Relaxed crystal structures

Zr2FeSi2 (C2/m), relaxed in r2SCAN:
{"group": "C2/m", "cell": {"a": 9.936, "b": 3.902, "c": 9.57, "beta": 118.5}, "sites": [["Zr", "4i", -0.0014, 0, 0.1746], ["Zr", "4i", 0.189, 0, 0.6013], ["Fe", "4i", 0.2808, 0, 0.1305], ["Si", "4i", 0.3553, 0, 0.9294], ["Si", "4i", 0.4864, 0, 0.6201]]}
